Relaxed structures from a DFT study of a regular Si-O bond near the interface of SiO2 on the polar faces of GaN

They can include metastable forms and reference structures, such as a clean host or a free molecule. Learned potentials proposed many of the starting structures, and made any amorphous part.

A reaction's end (Ga79H8N75O73Si33), relaxed in HSE06:
268
Lattice="11.4786 0 0 -0.4415 11.4701 0 0.483 -0.349 25.1699" pbc="T T T"
N 8.456 7.214 0.524
N 2.302 8.857 0.457
N 4.59 11.122 0.627
N 9.378 4.192 0.718
N 3.221 5.74 0.733
N 0.116 6.488 0.736
N 5.408 8.019 0.709
N 6.244 4.887 0.763
N 10.706 9.572 0.844
N 1.886 0.468 0.867
N 10.308 1.197 0.926
N 7.193 1.933 0.919
N 1.006 3.476 0.868
N 7.716 10.36 0.867
N 4.106 2.728 0.984
Ga 4.07 9.356 1.237
Ga 8.009 5.441 1.279
Ga 1.878 7.07 1.281
Ga 10.251 7.743 1.27
Ga 7.195 8.554 1.342
Ga 1.026 10.096 1.333
Ga 6.754 0.121 1.406
Ga 3.715 0.89 1.372
Ga 11.119 4.747 1.379
Ga 4.994 6.209 1.387
Ga 0.559 1.71 1.515
Ga 8.972 2.441 1.454
Ga 5.874 3.193 1.542
Ga 2.76 4.002 1.451
Ga 9.451 10.897 1.509
N 4.086 9.321 3.235
N 3.673 0.894 3.349
N 11.14 4.728 3.335
N 8.053 5.5 3.269
N 4.981 6.26 3.327
N 1.893 7.05 3.263
N 10.245 7.779 3.257
N 7.184 8.539 3.293
N 1.016 10.073 3.294
N 6.746 0.124 3.363
N 0.577 1.681 3.434
N 8.946 2.442 3.404
N 2.761 3.982 3.383
N 9.412 10.849 3.431
N 5.862 3.195 3.453
Ga 0.114 6.526 3.915
Ga 8.501 7.264 3.949
Ga 5.408 8.053 3.935
Ga 2.343 8.819 3.942
Ga 1.905 0.38 3.977
Ga 10.282 1.174 4.036
Ga 7.185 1.904 4.023
Ga 4.077 2.683 4.015
Ga 0.994 3.478 4.009
Ga 9.369 4.245 3.976
Ga 6.31 5.001 3.992
Ga 3.211 5.774 3.96
Ga 10.736 9.543 3.958
Ga 7.63 10.318 3.983
Ga 4.538 11.082 3.974
N 1.889 0.378 5.929
N 0.992 3.461 5.939
N 9.364 4.244 5.925
N 6.299 5.001 5.939
N 3.223 5.761 5.905
N 0.121 6.52 5.887
N 8.499 7.274 5.91
N 5.42 8.048 5.907
N 2.345 8.825 5.902
N 10.74 9.554 5.909
N 7.629 10.32 5.937
N 4.54 11.087 5.936
N 10.28 1.161 5.981
N 7.168 1.914 5.958
N 4.071 2.692 5.963
Ga 8.933 2.45 6.547
Ga 11.141 4.729 6.539
Ga 1.9 7.035 6.512
Ga 10.264 7.787 6.545
Ga 6.75 0.126 6.577
Ga 3.646 0.89 6.563
Ga 0.588 1.67 6.572
Ga 5.852 3.215 6.565
Ga 2.745 3.992 6.564
Ga 8.047 5.507 6.601
Ga 4.978 6.269 6.581
Ga 7.182 8.544 6.578
Ga 4.107 9.307 6.582
Ga 1.009 10.076 6.579
Ga 9.409 10.816 6.554
N 1.923 7.036 8.439
N 6.758 0.131 8.532
N 3.637 0.893 8.513
N 0.601 1.661 8.527
N 8.916 2.446 8.474
N 5.838 3.222 8.512
N 2.714 4.003 8.505
N 11.135 4.707 8.482
N 4.984 6.265 8.543
N 10.256 7.789 8.498
N 7.192 8.549 8.543
N 9.429 10.803 8.503
N 8.026 5.502 8.565
N 4.122 9.307 8.557
N 1.009 10.08 8.551
Ga 10.264 1.165 9.02
Ga 0.153 6.512 9.005
Ga 7.158 1.941 9.136
Ga 4.043 2.72 9.069
Ga 9.366 4.213 9.136
Ga 2.327 8.786 9.143
Ga 4.54 11.125 9.129
Ga 1.9 0.383 9.224
Ga 0.971 3.452 9.189
Ga 6.259 4.977 9.249
Ga 3.209 5.765 9.182
Ga 8.505 7.276 9.206
Ga 5.457 8.017 9.212
Ga 10.742 9.534 9.21
Ga 7.668 10.333 9.172
N 10.231 1.177 10.897
N 0.216 6.511 10.87
N 3.979 2.749 10.954
N 7.119 1.949 11.083
N 9.35 4.199 11.073
N 3.223 5.759 11.105
N 2.368 8.79 11.09
N 7.733 10.362 11.118
N 4.525 11.144 11.113
N 0.893 3.422 11.211
N 8.502 7.264 11.184
N 5.479 8.045 11.232
N 10.784 9.476 11.247
N 1.92 0.389 11.266
N 6.211 4.948 11.262
Ga 4.121 9.333 11.47
Ga 11.098 4.835 11.606
Ga 6.792 0.153 11.701
Ga 3.731 1.037 11.732
Ga 0.437 1.565 11.692
Ga 8.917 2.406 11.665
Ga 5.713 3.11 11.731
Ga 10.342 7.587 11.668
Ga 9.53 10.898 11.679
Ga 2.71 3.993 11.792
Ga 8.014 5.442 11.778
Ga 1.888 6.992 11.782
Ga 7.264 8.616 11.892
Ga 1.089 10.021 11.914
Ga 4.907 6.261 11.966
O 10.626 6.038 13.058
O 10.921 0.294 13.183
O 4.878 2.066 13.217
H 2.717 3.94 13.322
H 1.669 6.937 13.296
O 6.637 -0.157 13.443
O 8.941 1.993 13.429
O 8.188 5.303 13.567
O 7.398 8.956 13.681
O 1.485 9.775 13.663
O 4.783 6.375 13.792
H 1.712 0.901 14.051
H 1.991 1.583 14.178
Si 9.811 0.925 14.253
Si 9.607 5.576 14.251
Si 7.062 10.369 14.406
Si 4.962 2.434 14.82
O 8.475 11.138 14.768
O 6.071 3.632 14.894
O 3.16 8.076 14.924
O 10.15 4.253 14.975
Si 2.381 9.489 14.956
O 3.537 10.635 14.992
Si 3.927 6.67 15.128
O 2.802 5.497 15.331
O 9.622 6.822 15.284
O 3.524 2.945 15.353
O 10.591 1.68 15.451
O 5.412 1.199 15.746
O 0.985 3.5 15.703
O 6.094 10.246 15.713
Si 10.896 3.199 15.939
Si 2.49 4.038 15.948
O 7.376 5.832 16.047
Si 4.733 11.082 15.992
Si 6.784 4.308 16.184
O 1.513 9.555 16.304
O 4.785 6.768 16.542
Si 8.524 6.934 16.451
O 7.907 3.29 16.724
O 8.189 8.509 16.677
O 10.493 9.862 16.875
O 5.63 4.436 17.317
O 10.353 3.33 17.476
O 2.621 4.128 17.53
Si 0.487 9.581 17.521
Si 9.016 9.64 17.508
O 4.249 10.808 17.509
O 8.104 10.96 17.702
Si 5.275 5.928 17.863
O 9.121 6.456 17.875
Si 8.827 3.192 18.061
O 0.527 8.159 18.317
O 0.907 10.785 18.538
O 6.609 6.418 18.694
O 8.576 1.81 18.838
Si 2.754 4.866 18.939
O 4.071 5.816 18.929
Si 4.886 -0.184 19.041
Si 8.014 0.31 19.011
O 9.374 9.191 19.027
O 8.37 4.354 19.105
Si 8.141 5.96 19.069
O 6.427 0.266 19.176
O 1.466 5.798 19.232
O 4.001 1.151 19.297
Si 0.992 7.296 19.611
O 2.914 3.648 19.966
O 4.032 10.04 20.02
Si 1.199 -0.145 20.065
O 1.65 1.394 20.282
Si 3.13 2.091 20.297
O 2.268 8.045 20.254
Si 9.437 10.1 20.372
O 8.161 11.08 20.355
O 8.604 6.617 20.46
O 10.703 11.091 20.493
O 11.231 7.135 20.663
Si 2.874 9.371 20.952
O 1.688 10.463 21.057
Si 9.767 7.361 21.306
O 9.479 8.946 21.487
O 3.953 2.183 21.681
O 5.352 0.044 22.363
O 3.244 8.927 22.476
Si 4.826 1.479 22.822
O 9.648 6.758 22.829
O 5.726 8.962 23.436
O 4.933 4.499 23.512
O 1.137 7.644 23.534
O 9.791 2.238 23.634
O 6.03 2.251 23.589
O 11.058 4.605 23.562
O 2.336 5.042 23.58
O 8.365 4.417 23.657
O 6.972 6.569 23.674
O 7.787 -0.246 23.837
O 1.119 1.179 23.758
O 4.271 6.923 23.829
Si 2.302 8.698 23.797
Ga 5.602 10.702 23.803
Ga 0.773 5.897 23.946
O 8.315 8.639 23.85
O 1.66 10.198 23.893
O 9.906 10.654 23.857
O 3.695 1.038 23.967
Ga 6.604 4.01 23.98
Si 8.525 7.055 23.954
Ga 10.853 0.894 24.121
Si 9.794 3.775 24.064
Si 3.782 5.39 24.107
Si 5.735 7.562 24.11
Si 2.315 0.276 24.279
Si 8.442 10.169 24.271
H 1.499 3.07 25.017
H 11.134 9.345 24.999
H 7.647 1.548 25.065
H 4.67 2.395 25.14

A reaction's end (Ga79H8N75O73Si33), relaxed in HSE06:
268
Lattice="11.4786 0 0 -0.4415 11.4701 0 0.483 -0.349 25.1699" pbc="T T T"
N 2.312 8.842 0.45
N 8.465 7.197 0.509
N 4.598 11.109 0.624
N 9.39 4.177 0.709
N 3.231 5.723 0.726
N 0.128 6.471 0.73
N 5.415 8.002 0.7
N 6.255 4.87 0.757
N 10.716 9.556 0.836
N 1.896 0.454 0.859
N 10.317 1.183 0.92
N 7.203 1.917 0.916
N 1.016 3.459 0.864
N 7.722 10.346 0.865
N 4.117 2.711 0.981
Ga 4.079 9.34 1.23
Ga 8.021 5.424 1.271
Ga 1.89 7.054 1.275
Ga 10.261 7.726 1.26
Ga 7.203 8.537 1.331
Ga 1.036 10.08 1.325
Ga 6.762 0.106 1.406
Ga 3.722 0.874 1.371
Ga 8.982 2.426 1.45
Ga 2.77 3.984 1.448
Ga 11.13 4.73 1.376
Ga 5.004 6.191 1.381
Ga 0.569 1.694 1.51
Ga 5.885 3.176 1.539
Ga 9.46 10.881 1.502
N 10.257 7.756 3.247
N 4.096 9.3 3.226
N 3.681 0.873 3.346
N 11.15 4.702 3.332
N 8.065 5.473 3.261
N 4.991 6.235 3.32
N 1.905 7.027 3.256
N 7.194 8.515 3.284
N 1.028 10.053 3.288
N 6.756 0.105 3.363
N 0.587 1.659 3.428
N 8.957 2.42 3.399
N 2.771 3.958 3.381
N 9.423 10.827 3.424
N 5.874 3.173 3.452
Ga 0.126 6.502 3.908
Ga 8.512 7.237 3.935
Ga 5.416 8.029 3.924
Ga 2.354 8.796 3.935
Ga 1.914 0.36 3.976
Ga 10.293 1.151 4.033
Ga 7.2 1.885 4.024
Ga 4.089 2.661 4.014
Ga 1.004 3.452 4.01
Ga 9.379 4.218 3.978
Ga 6.322 4.979 3.989
Ga 3.221 5.75 3.957
Ga 10.747 9.521 3.95
Ga 7.641 10.295 3.976
Ga 4.546 11.059 3.968
N 1.897 0.358 5.929
N 1.002 3.426 5.942
N 9.375 4.206 5.931
N 6.311 4.974 5.936
N 3.233 5.731 5.902
N 0.135 6.488 5.878
N 8.512 7.236 5.892
N 5.424 8.017 5.894
N 2.359 8.796 5.895
N 10.753 9.525 5.902
N 7.639 10.291 5.93
N 4.546 11.059 5.929
N 10.293 1.132 5.975
N 7.189 1.892 5.96
N 4.086 2.664 5.964
Ga 11.153 4.698 6.536
Ga 1.911 7.007 6.507
Ga 10.274 7.753 6.529
Ga 9.422 10.791 6.55
Ga 6.756 0.103 6.561
Ga 3.656 0.863 6.563
Ga 0.59 1.638 6.589
Ga 8.958 2.41 6.572
Ga 5.868 3.188 6.566
Ga 2.756 3.962 6.563
Ga 8.061 5.474 6.602
Ga 4.989 6.239 6.577
Ga 7.192 8.503 6.551
Ga 4.119 9.279 6.577
Ga 1.025 10.051 6.567
N 1.933 7.007 8.437
N 6.758 0.111 8.509
N 3.65 0.864 8.517
N 8.955 2.389 8.509
N 5.857 3.191 8.514
N 2.724 3.969 8.504
N 11.146 4.669 8.476
N 4.993 6.227 8.542
N 10.264 7.742 8.475
N 7.197 8.49 8.502
N 1.035 10.057 8.533
N 9.437 10.764 8.494
N 0.597 1.623 8.551
N 8.041 5.46 8.569
N 4.138 9.275 8.559
Ga 0.161 6.473 8.996
Ga 10.282 1.092 9.11
Ga 7.18 1.91 9.138
Ga 4.061 2.691 9.066
Ga 9.384 4.174 9.145
Ga 2.339 8.758 9.136
Ga 7.653 10.28 9.106
Ga 4.555 11.096 9.127
Ga 1.911 0.358 9.226
Ga 0.979 3.421 9.19
Ga 3.218 5.733 9.179
Ga 8.515 7.243 9.199
Ga 5.474 7.978 9.205
Ga 10.764 9.49 9.171
Ga 6.272 4.945 9.254
N 0.227 6.456 10.86
N 10.267 1.042 11.025
N 4.003 2.721 10.951
N 7.656 10.282 11.003
N 7.154 1.925 11.086
N 9.366 4.152 11.084
N 3.228 5.728 11.105
N 2.39 8.761 11.095
N 10.841 9.406 11.142
N 4.543 11.111 11.133
N 0.904 3.397 11.203
N 8.51 7.238 11.187
N 5.489 7.998 11.23
N 1.939 0.372 11.279
N 6.222 4.92 11.273
Ga 4.145 9.292 11.457
Ga 11.103 4.801 11.621
Ga 10.364 7.561 11.634
Ga 6.823 0.112 11.659
Ga 3.749 1.01 11.72
Ga 0.475 1.567 11.737
Ga 8.955 2.348 11.685
Ga 5.736 3.08 11.739
Ga 9.437 10.701 11.695
Ga 2.723 3.961 11.785
Ga 8.031 5.41 11.783
Ga 1.889 6.956 11.769
Ga 7.262 8.601 11.899
Ga 1.098 9.984 11.861
Ga 4.91 6.234 11.967
O 10.631 6.031 13.067
O 4.874 2.104 13.236
H 9.516 10.433 13.19
H 2.7 3.912 13.316
H 1.631 6.964 13.279
O 6.861 0.073 13.434
O 9.159 2.1 13.469
O 11.431 0.89 13.643
O 8.194 5.302 13.578
O 7.369 9.075 13.676
O 1.4 9.968 13.683
O 4.726 6.417 13.788
H 0.56 0.223 14.005
Si 9.596 5.639 14.27
Si 7.159 10.512 14.408
Si 9.883 1.104 14.464
Si 4.927 2.505 14.83
O 3.066 8.134 14.845
O 9.006 -0.192 14.909
O 6.034 3.706 14.92
Si 2.353 9.579 14.935
O 3.562 10.673 14.963
O 10.136 4.389 15.112
Si 3.849 6.733 15.104
O 9.561 6.937 15.243
O 3.47 2.997 15.34
O 2.735 5.551 15.325
O 6.135 10.379 15.675
O 5.369 1.274 15.765
O 10.41 1.838 15.794
O 0.939 3.555 15.823
Si 2.458 4.093 15.971
O 7.311 5.959 16.015
Si 4.746 11.148 15.979
Si 10.843 3.366 16.129
Si 6.744 4.425 16.189
O 1.516 9.664 16.301
Si 8.479 7.041 16.429
O 4.686 6.879 16.527
O 8.187 8.622 16.686
O 7.881 3.439 16.767
O 10.503 9.953 16.876
O 5.587 4.569 17.315
O 2.66 4.2 17.544
Si 0.49 9.641 17.526
Si 9.023 9.747 17.517
O 4.27 10.841 17.492
O 10.301 3.579 17.655
O 8.125 11.074 17.728
Si 5.215 6.059 17.849
O 9.053 6.525 17.852
Si 8.75 3.345 18.141
O 0.525 8.192 18.27
O 0.917 10.816 18.57
O 6.544 6.59 18.659
O 8.514 1.935 18.874
O 4.038 5.928 18.944
Si 4.889 -0.146 19.028
Si 8.012 0.409 19.034
Si 2.756 4.933 18.958
O 9.394 9.295 19.034
Si 8.057 6.097 19.064
O 6.426 0.304 19.189
O 8.222 4.487 19.171
O 1.447 5.84 19.248
O 4.003 1.193 19.273
Si 0.964 7.347 19.589
O 2.952 3.708 19.975
O 4.024 10.076 20
Si 1.217 -0.083 20.088
O 2.221 8.119 20.236
O 1.666 1.46 20.272
Si 3.153 2.141 20.287
O 8.623 -0.283 20.372
O 8.536 6.772 20.438
Si 9.447 10.191 20.39
O 10.723 11.167 20.527
O 11.186 7.2 20.619
Si 2.87 9.417 20.947
O 1.717 10.542 21.086
Si 9.737 7.443 21.29
O 9.48 9.031 21.499
O 3.981 2.197 21.669
O 5.358 0.039 22.358
O 3.249 8.93 22.457
Si 4.836 1.476 22.815
O 9.634 6.78 22.789
O 5.72 8.954 23.434
O 4.945 4.493 23.503
O 11.053 4.615 23.548
O 1.155 7.629 23.519
O 6.04 2.242 23.589
O 9.805 2.234 23.622
O 2.344 5.02 23.574
O 8.374 4.416 23.651
O 6.971 6.558 23.661
O 7.792 -0.256 23.832
O 1.125 1.163 23.75
O 4.268 6.913 23.82
Si 2.318 8.685 23.785
Ga 5.606 10.695 23.8
Ga 0.787 5.885 23.94
Si 8.525 7.043 23.938
O 8.306 8.629 23.85
O 1.671 10.183 23.891
O 9.91 10.643 23.86
O 3.697 1.036 23.952
Ga 6.614 4 23.976
Ga 10.858 0.884 24.117
Si 9.803 3.769 24.056
Si 3.789 5.376 24.1
Si 5.735 7.55 24.102
Si 2.323 0.263 24.271
Si 8.445 10.158 24.269
H 1.511 3.054 25.012
H 11.144 9.331 24.992
H 7.655 1.532 25.062
H 4.682 2.376 25.138
